Relaxed structures: Fm-3m RbCl(100) on P63/mmc WSe2(0001)

5 cells of RbCl(100) on 12 of WSe2(0001), with [001] along [11-20]; the film is strained by +4.6% and +0.7% in the plane and −0.4% along its normal. The learned potential PET-MAD placed the film on the substrate, for up to three pairs of terminations. DFT then relaxed up to 6 Å on each side of the interface, with the rest of the substrate held and the rest of the film rigid, and the same atoms of each slab alone.

The interface (30 Cl, 30 Rb, 96 Se and 48 W atoms), relaxed in r2SCAN+rVV10:
204
Lattice="6.5986 0 0 -3.2993 17.1438 0 0 0 56" pbc="T T F"
Se 1.656 0.946 6.554
Se 4.955 0.946 6.554
Se 0.006 3.803 6.554
Se 3.306 3.803 6.554
Se 1.656 6.66 6.554
Se 4.955 6.66 6.554
Se 0.006 9.517 6.554
Se 3.306 9.517 6.554
Se -1.643 12.375 6.554
Se 1.656 12.375 6.554
Se 0.006 15.232 6.554
Se 3.306 15.232 6.554
W 0.004 1.898 8.218
W 3.303 1.898 8.218
W 1.653 4.755 8.218
W 4.953 4.755 8.218
W 0.004 7.613 8.218
W 3.303 7.613 8.218
W -1.646 10.47 8.218
W 1.653 10.47 8.218
W 0.004 13.327 8.218
W 3.303 13.327 8.218
W -1.646 16.185 8.218
W 1.653 16.185 8.218
Se 1.653 0.945 9.878
Se 4.953 0.945 9.878
Se 0.004 3.802 9.878
Se 3.303 3.802 9.878
Se 1.653 6.66 9.878
Se 4.953 6.66 9.878
Se 0.004 9.517 9.878
Se 3.303 9.517 9.878
Se -1.646 12.374 9.878
Se 1.654 12.374 9.878
Se 0.004 15.232 9.878
Se 3.303 15.232 9.878
Se 0 1.905 13.194
Se 3.299 1.905 13.194
Se 1.65 4.762 13.194
Se 4.949 4.762 13.194
Se 0 7.619 13.194
Se 3.299 7.619 13.194
Se -1.65 10.477 13.194
Se 1.65 10.477 13.194
Se 0 13.334 13.194
Se 3.299 13.334 13.194
Se -1.65 16.191 13.194
Se 1.65 16.191 13.194
W 1.65 0.952 14.86
W 4.949 0.952 14.86
W 0 3.81 14.86
W 3.299 3.81 14.86
W 1.65 6.667 14.86
W 4.949 6.667 14.86
W 0 9.524 14.86
W 3.299 9.524 14.86
W -1.65 12.382 14.86
W 1.65 12.382 14.86
W 0 15.239 14.86
W 3.299 15.239 14.86
Se 0 1.905 16.526
Se 3.299 1.905 16.526
Se 1.65 4.762 16.526
Se 4.949 4.762 16.526
Se 0 7.619 16.526
Se 3.299 7.619 16.526
Se -1.65 10.477 16.526
Se 1.65 10.477 16.526
Se 0 13.334 16.526
Se 3.299 13.334 16.526
Se -1.65 16.191 16.526
Se 1.65 16.191 16.526
Se 1.65 0.952 19.736
Se 4.949 0.952 19.736
Se 0 3.81 19.736
Se 3.299 3.81 19.736
Se 1.65 6.667 19.736
Se 4.949 6.667 19.736
Se 0 9.524 19.736
Se 3.299 9.524 19.736
Se -1.65 12.382 19.736
Se 1.65 12.382 19.736
Se 0 15.239 19.736
Se 3.299 15.239 19.736
W 0 1.905 21.402
W 3.299 1.905 21.402
W 1.65 4.762 21.402
W 4.949 4.762 21.402
W 0 7.619 21.402
W 3.299 7.619 21.402
W -1.65 10.477 21.402
W 1.65 10.477 21.402
W 0 13.334 21.402
W 3.299 13.334 21.402
W -1.65 16.191 21.402
W 1.65 16.191 21.402
Se 1.65 0.952 23.068
Se 4.949 0.952 23.068
Se 0 3.81 23.068
Se 3.299 3.81 23.068
Se 1.65 6.667 23.068
Se 4.949 6.667 23.068
Se 0 9.524 23.068
Se 3.299 9.524 23.068
Se -1.65 12.382 23.068
Se 1.65 12.382 23.068
Se 0 15.239 23.068
Se 3.299 15.239 23.068
Se -0.009 13.333 26.334
Se 3.285 13.333 26.334
Se -1.661 16.203 26.322
Se 1.638 16.207 26.335
Se -0.013 1.925 26.351
Se 3.289 1.925 26.351
Se 1.638 4.778 26.376
Se 4.937 4.778 26.38
Se -0.01 7.621 26.386
Se 3.286 7.62 26.386
Se -1.661 10.468 26.359
Se 1.638 10.472 26.369
W 1.638 0.954 28.004
W 4.938 0.964 28.013
W -0.008 3.814 28.037
W 3.284 3.814 28.037
W -0.016 9.533 28.04
W 3.292 9.533 28.04
W -1.661 12.389 28.003
W 1.638 12.394 28.014
W -0.019 15.245 27.991
W 3.295 15.245 27.991
W 1.638 6.672 28.057
W 4.937 6.677 28.054
Se -0.006 1.895 29.686
Se 3.283 1.895 29.686
Se 1.638 4.759 29.713
Se 4.937 4.757 29.706
Se -0.01 7.634 29.722
Se 3.286 7.634 29.722
Se -1.661 10.505 29.695
Se 1.638 10.503 29.692
Se -0.015 13.352 29.67
Se 3.292 13.352 29.67
Se -1.661 16.192 29.662
Se 1.638 16.188 29.653
Rb 1.651 2.718 33.11
Cl 4.95 2.721 33.093
Cl 1.651 6.148 33.128
Rb 4.95 6.154 33.124
Rb -1.649 12.959 33.112
Cl 1.649 12.967 33.111
Cl -1.646 9.515 33.151
Rb 1.654 9.514 33.177
Cl -1.648 16.436 33.191
Rb 1.652 16.432 33.22
Cl 1.651 2.701 36.353
Rb 4.951 2.707 36.369
Rb 1.652 6.119 36.382
Cl 4.951 6.123 36.361
Rb -1.647 9.549 36.395
Cl 1.652 9.55 36.385
Cl -1.649 12.976 36.352
Rb 1.65 12.974 36.374
Rb -1.649 16.41 36.409
Cl 1.65 16.413 36.405
Rb 1.652 2.695 39.639
Cl 4.952 2.695 39.639
Cl 1.652 6.124 39.639
Rb 4.952 6.124 39.639
Cl -1.647 9.553 39.639
Rb 1.652 9.553 39.639
Rb -1.647 12.982 39.639
Cl 1.652 12.982 39.639
Cl -1.647 16.41 39.639
Rb 1.652 16.41 39.639
Cl 1.652 2.695 42.902
Rb 4.952 2.695 42.902
Rb 1.652 6.124 42.902
Cl 4.952 6.124 42.902
Rb -1.647 9.553 42.902
Cl 1.652 9.553 42.902
Cl -1.647 12.982 42.902
Rb 1.652 12.982 42.902
Rb -1.647 16.41 42.902
Cl 1.652 16.41 42.902
Rb 1.664 2.705 46.171
Cl 4.947 2.693 46.176
Cl 1.648 6.122 46.176
Rb 4.963 6.133 46.171
Cl -1.652 9.551 46.176
Rb 1.664 9.562 46.171
Rb -1.635 12.991 46.171
Cl 1.648 12.98 46.176
Cl -1.652 16.408 46.176
Rb 1.664 16.42 46.171
Cl 1.652 2.694 49.421
Rb 4.952 2.696 49.416
Rb 1.653 6.125 49.416
Cl 4.952 6.122 49.421
Rb -1.646 9.554 49.416
Cl 1.652 9.551 49.421
Cl -1.647 12.98 49.421
Rb 1.653 12.982 49.416
Rb -1.646 16.411 49.416
Cl 1.652 16.409 49.421

The strained slab of Fm-3m RbCl(100) alone (30 Cl and 30 Rb atoms), relaxed in r2SCAN+rVV10:
60
Lattice="6.5986 0 0 -3.2993 17.1438 0 0 0 30.24" pbc="T T F"
Rb 1.663 2.705 6.98
Cl 4.962 2.713 6.971
Cl 1.664 6.14 6.973
Rb 4.964 6.134 6.978
Cl -1.642 9.576 6.97
Rb 1.658 9.568 6.987
Rb -1.64 12.994 6.981
Cl 1.661 13.001 6.974
Cl -1.637 16.432 6.969
Rb 1.659 16.432 6.979
Cl 1.664 2.699 10.208
Rb 4.965 2.704 10.216
Rb 1.666 6.126 10.215
Cl 4.961 6.135 10.206
Rb -1.635 9.57 10.212
Cl 1.647 9.564 10.21
Cl -1.638 12.984 10.209
Rb 1.665 12.989 10.216
Rb -1.64 16.413 10.211
Cl 1.662 16.419 10.207
Rb 1.654 2.696 13.488
Cl 4.953 2.696 13.488
Cl 1.654 6.125 13.488
Rb 4.953 6.125 13.488
Cl -1.646 9.553 13.488
Rb 1.654 9.553 13.488
Rb -1.646 12.982 13.488
Cl 1.654 12.982 13.488
Cl -1.646 16.411 13.488
Rb 1.654 16.411 13.488
Cl 1.654 2.696 16.751
Rb 4.953 2.696 16.751
Rb 1.654 6.125 16.751
Cl 4.953 6.125 16.751
Rb -1.646 9.553 16.751
Cl 1.654 9.553 16.751
Cl -1.646 12.982 16.751
Rb 1.654 12.982 16.751
Rb -1.646 16.411 16.751
Cl 1.654 16.411 16.751
Rb 1.665 2.705 20.02
Cl 4.948 2.694 20.025
Cl 1.649 6.123 20.025
Rb 4.965 6.134 20.02
Cl -1.65 9.551 20.025
Rb 1.665 9.563 20.02
Rb -1.634 12.991 20.02
Cl 1.649 12.98 20.025
Cl -1.65 16.409 20.025
Rb 1.665 16.42 20.02
Cl 1.653 2.694 23.271
Rb 4.954 2.697 23.265
Rb 1.654 6.125 23.265
Cl 4.953 6.123 23.271
Rb -1.645 9.554 23.265
Cl 1.653 9.552 23.271
Cl -1.646 12.98 23.271
Rb 1.654 12.983 23.265
Rb -1.645 16.412 23.265
Cl 1.653 16.409 23.271
